Relaxed structures from a DFT study of Sc on Mo's site at the 1/2⟨111⟩ 71° mixed dislocation in Mo (Im-3m)

They can include metastable forms and reference structures, such as a clean host or a free molecule. Learned potentials proposed many of the starting structures, and made any amorphous part.

The defect in the dipole's cell (Mo608Sc), relaxed in PBEsol with the first 411 atoms held:
609
Lattice="37.2058 0 -0.4518 1.2365 31.0146 0.4354 0 0 8.1315" pbc="T T T"
Mo 25.064 1.937 -0.149
Mo 32.927 1.933 -0.083
Mo 28.993 4.07 -0.117
Mo 36.82 4.25 -0.085
Mo 21.181 4.267 -0.144
Mo 25.13 6.333 -0.12
Mo 32.86 6.316 -0.112
Mo 17.371 6.608 -0.111
Mo 28.992 8.49 -0.117
Mo 36.648 8.634 -0.127
Mo 21.357 8.67 -0.1
Mo 13.905 9.036 0.001
Mo 17.725 11.089 -0.047
Mo 14.124 13.567 0.037
Mo 17.855 15.637 0.018
Mo 10.41 11.468 0.111
Mo 10.399 15.875 0.106
Mo 6.924 9.01 0.228
Mo 6.688 13.537 0.182
Mo 22.271 30.952 0.219
Mo 3.434 6.584 0.337
Mo 3.089 11.046 0.273
Mo 30.23 30.675 0.32
Mo 3.693 2.279 0.429
Mo 7.634 4.643 0.438
Mo 38.205 30.953 0.424
Mo 7.77 0.3 0.521
Mo 15.705 0.194 0.643
Mo 11.747 2.535 0.604
Mo 19.779 2.158 0.719
Mo 15.888 4.507 0.737
Mo 11.963 6.821 0.708
Mo 27.685 1.873 0.775
Mo 35.569 2.031 0.842
Mo 31.592 4.093 0.797
Mo 23.794 4.17 0.767
Mo 27.705 6.286 0.785
Mo 35.445 6.386 0.794
Mo 19.969 6.503 0.786
Mo 31.546 8.502 0.784
Mo 23.896 8.584 0.795
Mo 16.336 8.886 0.841
Mo 20.198 10.967 0.831
Mo 16.582 13.432 0.902
Mo 5.072 28.987 0.946
Mo 9.275 9.206 1.041
Mo 12.848 11.391 0.952
Mo 9.16 13.642 1.036
Mo 12.898 15.846 0.98
Mo 16.654 17.957 0.961
Mo 9.136 18.08 1.014
Mo 5.331 20.204 1.024
Mo 12.914 20.298 0.997
Mo 16.745 22.435 0.993
Mo 9.094 22.517 1.004
Mo 5.196 24.632 0.994
Mo 12.935 24.733 1.003
Mo 16.847 26.849 1.021
Mo 9.049 26.926 0.991
Mo 12.955 29.146 1.013
Mo 5.542 11.198 1.137
Mo 5.418 15.718 1.07
Mo 20.862 28.861 1.069
Mo 24.936 30.825 1.146
Mo 6.079 6.699 1.244
Mo 1.978 8.735 1.219
Mo 2.253 4.361 1.279
Mo 32.871 30.719 1.268
Mo 2.436 0.066 1.365
Mo 6.379 2.417 1.367
Mo 36.948 28.74 1.36
Mo 10.411 0.344 1.469
Mo 10.405 4.759 1.465
Mo 18.37 0.067 1.57
Mo 22.428 2.039 1.639
Mo 14.434 2.425 1.569
Mo 30.302 1.872 1.702
Mo 26.396 4.1 1.68
Mo 34.199 4.157 1.712
Mo 18.549 4.379 1.656
Mo 30.28 6.28 1.691
Mo 22.553 6.41 1.687
Mo 14.726 6.717 1.691
Mo 26.442 8.519 1.693
Mo 34.1 8.553 1.686
Mo 18.83 8.77 1.719
Mo 22.694 10.862 1.719
Mo 15.277 11.234 1.798
Mo 19.039 13.299 1.776
Mo 19.135 17.845 1.843
Mo 11.562 9.219 1.891
Mo 11.65 13.653 1.893
Mo 7.902 15.827 1.942
Mo 15.384 15.757 1.855
Mo 11.649 18.09 1.903
Mo 15.437 20.244 1.889
Mo 7.852 20.278 1.916
Mo 19.283 22.349 1.888
Mo 3.993 22.384 1.915
Mo 11.648 22.529 1.905
Mo 7.78 24.703 1.9
Mo 15.511 24.686 1.909
Mo 3.821 26.769 1.873
Mo 19.46 26.752 1.932
Mo 11.648 26.949 1.905
Mo 7.714 29.086 1.871
Mo 15.577 29.082 1.937
Mo 7.973 11.368 1.982
Mo 4.231 13.387 2.03
Mo 4.138 17.908 1.959
Mo 23.527 28.731 1.992
Mo 0.83 6.478 2.149
Mo 4.482 8.855 2.097
Mo 0.609 10.919 2.105
Mo 27.591 30.718 2.084
Mo 1.02 2.149 2.216
Mo 4.919 4.491 2.198
Mo 8.834 6.815 2.218
Mo 35.532 30.827 2.206
Mo 5.109 0.192 2.293
Mo 9.07 2.532 2.331
Mo 13.05 0.301 2.416
Mo 17.114 2.289 2.507
Mo 13.177 4.653 2.495
Mo 25.064 1.937 2.562
Mo 32.927 1.933 2.628
Mo 28.993 4.07 2.593
Mo 36.82 4.25 2.625
Mo 21.181 4.267 2.567
Mo 25.13 6.333 2.59
Mo 32.86 6.316 2.599
Mo 17.371 6.608 2.6
Mo 28.992 8.49 2.594
Mo 36.648 8.634 2.584
Mo 21.357 8.67 2.61
Mo 13.905 9.036 2.712
Mo 17.725 11.089 2.663
Mo 14.124 13.567 2.748
Mo 17.855 15.637 2.729
Mo 2.414 28.87 2.735
Mo 10.41 11.467 2.822
Mo 10.399 15.875 2.816
Mo 6.629 18.014 2.839
Mo 14.158 18.044 2.789
Mo 17.947 20.157 2.78
Mo 10.383 20.311 2.812
Mo 6.541 22.465 2.813
Mo 14.199 22.5 2.805
Mo 18.088 24.609 2.811
Mo 10.36 24.739 2.807
Mo 6.441 26.862 2.786
Mo 14.244 26.919 2.819
Mo 10.339 29.147 2.796
Mo 6.924 9.01 2.939
Mo 6.688 13.537 2.893
Mo 18.212 28.98 2.86
Mo 22.271 30.952 2.93
Mo 3.434 6.584 3.047
Mo 3.089 11.046 2.983
Mo 30.23 30.675 3.031
Mo 3.693 2.279 3.139
Mo 7.634 4.643 3.148
Mo 38.205 30.953 3.135
Mo 7.77 0.3 3.232
Mo 11.747 2.535 3.315
Mo 15.705 0.194 3.353
Mo 19.779 2.158 3.43
Mo 15.888 4.507 3.448
Mo 11.963 6.821 3.419
Mo 27.685 1.873 3.485
Mo 31.592 4.093 3.508
Mo 23.794 4.17 3.477
Mo 27.705 6.286 3.495
Mo 35.445 6.386 3.505
Mo 19.969 6.503 3.497
Mo 31.546 8.502 3.495
Mo 23.896 8.584 3.505
Mo 20.198 10.967 3.542
Mo 35.569 2.031 3.553
Mo 16.336 8.886 3.552
Mo 16.582 13.432 3.612
Mo 12.848 11.391 3.662
Mo 9.16 13.642 3.746
Mo 12.898 15.846 3.691
Mo 16.654 17.957 3.672
Mo 9.136 18.08 3.725
Mo 5.331 20.204 3.735
Mo 12.914 20.298 3.707
Mo 16.745 22.435 3.704
Mo 9.094 22.517 3.714
Mo 5.196 24.632 3.704
Mo 12.935 24.733 3.714
Mo 16.847 26.849 3.732
Mo 9.049 26.926 3.701
Mo 5.072 28.987 3.657
Mo 12.955 29.146 3.724
Mo 9.274 9.205 3.752
Mo 5.542 11.198 3.848
Mo 5.418 15.718 3.78
Mo 20.862 28.861 3.78
Mo 1.978 8.735 3.929
Mo 24.936 30.825 3.857
Mo 2.253 4.361 3.99
Mo 6.079 6.699 3.954
Mo 32.871 30.719 3.978
Mo 2.436 0.066 4.075
Mo 6.379 2.417 4.078
Mo 36.948 28.74 4.071
Mo 10.411 0.344 4.179
Mo 10.405 4.759 4.176
Mo 18.37 0.067 4.28
Mo 22.428 2.039 4.349
Mo 14.434 2.425 4.279
Mo 30.302 1.872 4.413
Mo 26.396 4.1 4.39
Mo 34.199 4.157 4.423
Mo 18.549 4.379 4.367
Mo 30.28 6.28 4.402
Mo 22.553 6.41 4.398
Mo 14.726 6.717 4.402
Mo 26.442 8.519 4.404
Mo 34.1 8.553 4.396
Mo 18.83 8.77 4.429
Mo 22.694 10.862 4.429
Mo 15.277 11.234 4.509
Mo 19.039 13.299 4.487
Mo 11.562 9.219 4.602
Mo 11.65 13.653 4.603
Mo 15.384 15.757 4.565
Mo 19.135 17.845 4.553
Mo 11.649 18.09 4.613
Mo 15.437 20.244 4.6
Mo 7.852 20.278 4.627
Mo 19.283 22.349 4.599
Mo 3.993 22.384 4.626
Mo 11.648 22.529 4.616
Mo 7.78 24.703 4.61
Mo 15.511 24.686 4.619
Mo 3.821 26.769 4.584
Mo 19.46 26.752 4.642
Mo 11.648 26.949 4.616
Mo 7.714 29.086 4.581
Mo 15.577 29.082 4.647
Mo 7.973 11.368 4.693
Mo 4.231 13.387 4.741
Mo 7.902 15.827 4.653
Mo 4.138 17.908 4.669
Mo 23.527 28.731 4.703
Mo 4.482 8.855 4.808
Mo 0.609 10.919 4.816
Mo 27.591 30.718 4.794
Mo 1.02 2.149 4.926
Mo 4.919 4.491 4.909
Mo 0.83 6.478 4.86
Mo 8.834 6.815 4.928
Mo 35.532 30.827 4.917
Mo 5.109 0.192 5.004
Mo 9.07 2.532 5.041
Mo 13.05 0.301 5.126
Mo 17.114 2.289 5.218
Mo 13.177 4.653 5.205
Mo 25.064 1.937 5.272
Mo 32.927 1.933 5.338
Mo 28.993 4.07 5.304
Mo 36.82 4.25 5.336
Mo 21.181 4.267 5.277
Mo 25.13 6.333 5.301
Mo 32.86 6.316 5.309
Mo 17.371 6.608 5.31
Mo 28.992 8.49 5.304
Mo 36.648 8.634 5.294
Mo 21.357 8.67 5.321
Mo 13.905 9.036 5.422
Mo 17.725 11.089 5.374
Mo 17.855 15.637 5.439
Mo 2.414 28.87 5.445
Mo 10.41 11.467 5.532
Mo 14.124 13.567 5.459
Mo 10.399 15.875 5.527
Mo 14.158 18.044 5.5
Mo 17.947 20.157 5.49
Mo 10.383 20.311 5.522
Mo 6.541 22.465 5.524
Mo 14.199 22.5 5.516
Mo 18.088 24.609 5.522
Mo 10.36 24.739 5.518
Mo 6.441 26.862 5.497
Mo 14.244 26.919 5.529
Mo 10.339 29.147 5.507
Mo 6.924 9.01 5.649
Mo 6.688 13.537 5.603
Mo 6.629 18.014 5.55
Mo 18.212 28.98 5.57
Mo 22.271 30.952 5.64
Mo 3.089 11.046 5.694
Mo 30.23 30.675 5.741
Mo 3.693 2.279 5.85
Mo 3.434 6.584 5.758
Mo 38.205 30.953 5.845
Mo 7.77 0.3 5.942
Mo 7.634 4.642 5.859
Mo 11.747 2.535 6.025
Mo 15.705 0.194 6.064
Mo 19.779 2.158 6.14
Mo 11.963 6.821 6.129
Mo 27.685 1.873 6.196
Mo 31.592 4.093 6.218
Mo 23.794 4.17 6.188
Mo 15.888 4.507 6.158
Mo 27.705 6.286 6.206
Mo 35.445 6.386 6.215
Mo 19.969 6.503 6.207
Mo 31.546 8.502 6.205
Mo 23.896 8.584 6.216
Mo 35.569 2.031 6.263
Mo 16.336 8.886 6.262
Mo 20.198 10.967 6.252
Mo 16.582 13.432 6.323
Mo 12.848 11.39 6.373
Mo 12.898 15.846 6.401
Mo 16.654 17.957 6.382
Mo 9.136 18.08 6.435
Mo 5.331 20.204 6.445
Mo 12.914 20.298 6.418
Mo 16.745 22.435 6.415
Mo 9.094 22.517 6.425
Mo 5.196 24.632 6.415
Mo 12.935 24.733 6.424
Mo 16.847 26.849 6.442
Mo 9.049 26.926 6.412
Mo 5.072 28.987 6.367
Mo 12.955 29.146 6.434
Mo 9.274 9.206 6.463
Mo 9.16 13.642 6.457
Mo 5.418 15.718 6.491
Mo 20.862 28.861 6.49
Mo 1.978 8.735 6.64
Mo 5.542 11.198 6.558
Mo 24.936 30.826 6.567
Mo 2.253 4.361 6.7
Mo 6.079 6.699 6.665
Mo 32.871 30.719 6.689
Mo 2.436 0.066 6.786
Mo 6.379 2.417 6.789
Mo 36.948 28.74 6.781
Mo 10.411 0.344 6.89
Mo 10.405 4.758 6.887
Mo 18.37 0.067 6.991
Mo 14.434 2.425 6.99
Mo 30.302 1.872 7.124
Mo 22.428 2.039 7.06
Mo 26.396 4.1 7.101
Mo 34.199 4.157 7.134
Mo 18.549 4.379 7.078
Mo 30.28 6.28 7.113
Mo 22.553 6.41 7.109
Mo 14.726 6.717 7.113
Mo 26.442 8.519 7.115
Mo 34.1 8.553 7.107
Mo 18.83 8.77 7.14
Mo 22.694 10.862 7.14
Mo 15.277 11.234 7.22
Mo 19.039 13.299 7.198
Mo 11.562 9.219 7.313
Mo 11.65 13.653 7.314
Mo 15.384 15.757 7.276
Mo 19.135 17.845 7.264
Mo 11.649 18.09 7.324
Mo 15.437 20.244 7.311
Mo 7.852 20.278 7.338
Mo 19.283 22.349 7.31
Mo 3.993 22.384 7.337
Mo 11.648 22.529 7.327
Mo 7.78 24.703 7.321
Mo 15.511 24.686 7.33
Mo 3.821 26.769 7.295
Mo 11.648 26.949 7.327
Mo 7.714 29.086 7.292
Mo 7.973 11.368 7.404
Mo 7.902 15.827 7.364
Mo 4.138 17.908 7.38
Mo 19.46 26.752 7.353
Mo 23.527 28.731 7.413
Mo 15.577 29.082 7.358
Mo 4.482 8.855 7.519
Mo 0.609 10.919 7.527
Mo 4.231 13.387 7.452
Mo 27.591 30.718 7.504
Mo 1.02 2.149 7.637
Mo 4.919 4.491 7.62
Mo 0.83 6.478 7.571
Mo 8.834 6.815 7.639
Mo 35.532 30.827 7.627
Mo 5.109 0.192 7.715
Mo 13.05 0.301 7.837
Mo 9.07 2.532 7.752
Mo 17.114 2.289 7.929
Mo 13.177 4.653 7.916
Mo 14.158 18.044 8.211
Mo 17.947 20.157 8.201
Mo 10.383 20.311 8.233
Mo 6.541 22.465 8.235
Mo 14.199 22.5 8.227
Mo 18.088 24.609 8.233
Mo 10.36 24.739 8.229
Mo 6.441 26.862 8.208
Mo 14.244 26.919 8.24
Mo 2.414 28.87 8.156
Mo 10.339 29.147 8.218
Mo 6.629 18.014 8.261
Mo 18.212 28.98 8.281
Mo 36.504 13.11 -0.171
Mo 32.789 10.739 -0.128
Mo 25.202 10.773 -0.101
Mo 28.991 12.927 -0.114
Mo 21.506 13.174 -0.054
Mo 32.74 15.185 -0.148
Mo 25.258 15.263 -0.066
Mo 28.977 17.33 -0.088
Mo 21.602 17.72 0.012
Mo 25.361 19.786 0.001
Mo 21.81 22.248 0.071
Mo 25.915 24.301 0.097
Mo 22.092 26.639 0.132
Mo 2.95 15.581 0.2
Mo 26.206 28.596 0.219
Mo 30.235 26.266 0.323
Mo 34.262 28.603 0.421
Mo 34.563 24.321 0.543
Mo 35.094 19.819 0.645
Mo 35.223 15.299 0.718
Mo 31.367 21.806 0.743
Mo 27.727 10.718 0.791
Mo 35.31 10.814 0.764
Mo 31.506 12.934 0.774
Mo 23.986 13.061 0.827
Mo 27.747 15.177 0.804
Mo 31.478 17.375 0.755
Mo 27.798 19.631 0.844
Mo 20.32 15.509 0.894
Mo 24.059 17.586 0.889
Mo 20.443 20.052 0.958
Mo 24.303 22.133 0.95
Mo 1.458 22.284 1.021
Mo 20.672 24.516 1.002
Mo 1.183 26.657 0.961
Mo 1.666 17.775 1.081
Mo 28.665 24.208 1.079
Mo 24.751 26.513 1.051
Mo 1.772 13.242 1.158
Mo 28.893 28.486 1.184
Mo 33.009 26.379 1.353
Mo 37.558 19.973 1.516
Mo 37.208 24.434 1.452
Mo 37.691 15.438 1.589
Mo 33.956 17.473 1.61
Mo 33.718 22.016 1.559
Mo 30.257 10.706 1.688
Mo 26.479 12.969 1.712
Mo 34.013 13.001 1.659
Mo 30.246 15.133 1.688
Mo 30.229 19.549 1.716
Mo 22.785 15.381 1.771
Mo 26.512 17.451 1.756
Mo 22.914 19.93 1.837
Mo 26.729 21.984 1.797
Mo 23.269 24.411 1.901
Mo 27.459 26.374 2.005
Mo 31.571 28.489 2.168
Mo 31.811 24.207 2.283
Mo 35.725 26.529 2.3
Mo 36.161 22.162 2.397
Mo 36.506 13.109 2.539
Mo 36.411 17.633 2.466
Mo 32.678 19.651 2.513
Mo 32.789 10.737 2.582
Mo 25.204 10.775 2.609
Mo 28.989 12.926 2.593
Mo 32.739 15.188 2.56
Mo 25.258 15.26 2.642
Mo 28.987 17.354 2.609
Mo 29.079 21.813 2.609
Mo 21.506 13.174 2.656
Mo 21.6 17.718 2.722
Mo 25.363 19.785 2.707
Mo 2.824 20.099 2.845
Mo 21.808 22.25 2.781
Mo 25.914 24.304 2.806
Mo 2.605 24.541 2.801
Mo 22.091 26.64 2.843
Mo 2.95 15.58 2.91
Mo 26.206 28.595 2.93
Mo 30.236 26.263 3.033
Mo 34.263 28.603 3.133
Mo 34.562 24.323 3.257
Mo 35.221 15.298 3.432
Mo 35.099 19.82 3.357
Mo 27.726 10.716 3.504
Mo 35.31 10.814 3.476
Mo 31.507 12.936 3.488
Mo 23.984 13.06 3.539
Mo 27.741 15.168 3.515
Mo 31.485 17.364 3.461
Mo 31.367 21.827 3.458
Mo 20.32 15.509 3.605
Mo 24.059 17.588 3.601
Mo 27.783 19.629 3.553
Mo 20.445 20.051 3.669
Mo 24.303 22.131 3.663
Mo 1.459 22.285 3.733
Mo 20.672 24.515 3.714
Mo 1.183 26.657 3.671
Mo 1.667 17.775 3.794
Mo 28.675 24.201 3.789
Mo 24.75 26.513 3.763
Mo 1.771 13.242 3.869
Mo 28.894 28.486 3.895
Mo 33.013 26.384 4.061
Mo 37.553 19.973 4.226
Mo 37.208 24.434 4.162
Mo 37.691 15.437 4.299
Mo 33.958 17.481 4.313
Mo 30.233 19.548 4.35
Mo 33.724 22.01 4.263
Mo 30.257 10.706 4.397
Mo 26.481 12.972 4.421
Mo 34.015 12.998 4.369
Mo 30.237 15.133 4.388
Mo 22.786 15.382 4.481
Mo 26.515 17.443 4.459
Mo 22.909 19.93 4.546
Mo 26.736 21.99 4.5
Mo 23.269 24.41 4.611
Mo 27.462 26.369 4.713
Mo 31.572 28.489 4.879
Mo 31.819 24.214 4.993
Mo 35.725 26.528 5.012
Mo 36.161 22.164 5.11
Mo 36.411 17.631 5.178
Mo 32.664 19.653 5.222
Mo 32.789 10.739 5.294
Mo 25.204 10.775 5.321
Mo 28.99 12.925 5.307
Mo 36.504 13.11 5.251
Mo 32.734 15.197 5.271
Mo 28.994 17.364 5.316
Mo 29.079 21.793 5.324
Mo 21.505 13.174 5.367
Mo 25.256 15.26 5.355
Mo 21.601 17.719 5.435
Mo 25.368 19.784 5.418
Mo 21.809 22.249 5.493
Mo 25.914 24.303 5.52
Mo 2.605 24.541 5.513
Mo 2.95 15.58 5.621
Mo 2.826 20.1 5.556
Mo 22.091 26.64 5.554
Mo 26.207 28.595 5.641
Mo 30.237 26.266 5.744
Mo 34.264 28.604 5.843
Mo 34.562 24.319 5.967
Mo 35.22 15.301 6.14
Mo 35.102 19.821 6.063
Mo 31.368 21.858 6.149
Mo 27.726 10.719 6.213
Mo 35.311 10.812 6.186
Mo 31.505 12.937 6.195
Mo 23.986 13.062 6.249
Mo 27.74 15.165 6.224
Mo 31.494 17.341 6.158
Mo 27.757 19.626 6.248
Mo 20.321 15.509 6.315
Mo 24.061 17.587 6.31
Mo 20.44 20.052 6.38
Mo 24.306 22.131 6.372
Mo 1.458 22.283 6.443
Mo 20.672 24.515 6.424
Mo 1.183 26.657 6.382
Mo 1.665 17.776 6.503
Mo 28.68 24.208 6.486
Mo 24.752 26.512 6.473
Mo 1.771 13.242 6.579
Mo 28.893 28.486 6.605
Mo 33.008 26.379 6.773
Mo 37.55 19.972 6.938
Mo 37.208 24.434 6.873
Mo 37.692 15.437 7.009
Mo 33.954 17.48 7.027
Mo 33.715 22.009 6.976
Mo 30.257 10.705 7.108
Mo 26.483 12.976 7.133
Mo 34.011 13.005 7.079
Mo 30.241 15.136 7.104
Sc 30.231 19.557 7.099
Mo 22.785 15.381 7.192
Mo 26.516 17.45 7.174
Mo 26.738 21.983 7.214
Mo 22.917 19.929 7.256
Mo 23.269 24.411 7.321
Mo 27.463 26.369 7.424
Mo 31.572 28.489 7.59
Mo 31.805 24.214 7.717
Mo 35.723 26.528 7.722
Mo 36.157 22.162 7.82
Mo 36.409 17.632 7.889
Mo 32.705 19.65 7.949
Mo 29.078 21.845 8.049
Mo 2.605 24.54 8.223
Mo 2.829 20.1 8.266
